Relaxed crystal structures

La4B2N5 (C2/m), relaxed in r2SCAN:
{"group": "C2/m", "cell": {"a": 12.646, "b": 3.681, "c": 9.173, "beta": 129.52}, "sites": [["La", "4i", 0.0765, 0, 0.3435], ["La", "4i", 0.3121, 0, 0.8857], ["B", "4i", 0.4115, 0, 0.3901], ["N", "2a", 0, 0, 0], ["N", "4i", 0.2998, 0, 0.4003], ["N", "4i", 0.3829, 0, 0.2063]]}

Ca2LaN (P4/nmm), relaxed in r2SCAN:
{"group": "P4/nmm", "origin": 2, "cell": {"a": 3.825, "c": 15.981}, "sites": [["Ca", "2c", 0.25, 0.25, 0.0904], ["Ca", "2c", 0.25, 0.25, 0.7313], ["La", "2c", 0.25, 0.25, 0.4254], ["N", "2c", 0.25, 0.25, 0.5785]]}

Zr3N (R-3c), relaxed in r2SCAN:
{"group": "R-3c", "cell": {"a": 5.672, "c": 15.718}, "sites": [["Zr", "18e", 0.3488, 0, 0.25], ["N", "6b", 0, 0, 0]]}

CaLaN4 (P4/mmm), relaxed in r2SCAN:
{"group": "P4/mmm", "cell": {"a": 3.674, "c": 6.146}, "sites": [["Ca", "1a", 0, 0, 0], ["La", "1d", 0.5, 0.5, 0.5], ["N", "2g", 0, 0, 0.3918], ["N", "2h", 0.5, 0.5, 0.101]]}

CaLaN4 (I41/amd), relaxed in r2SCAN:
{"group": "I4_1/amd", "origin": 1, "cell": {"a": 5.189, "c": 12.225}, "sites": [["Ca", "4a", 0, 0, 0], ["La", "4b", 0, 0, 0.5], ["N", "8e", 0, 0, 0.1918], ["N", "8e", 0, 0, 0.2967]]}
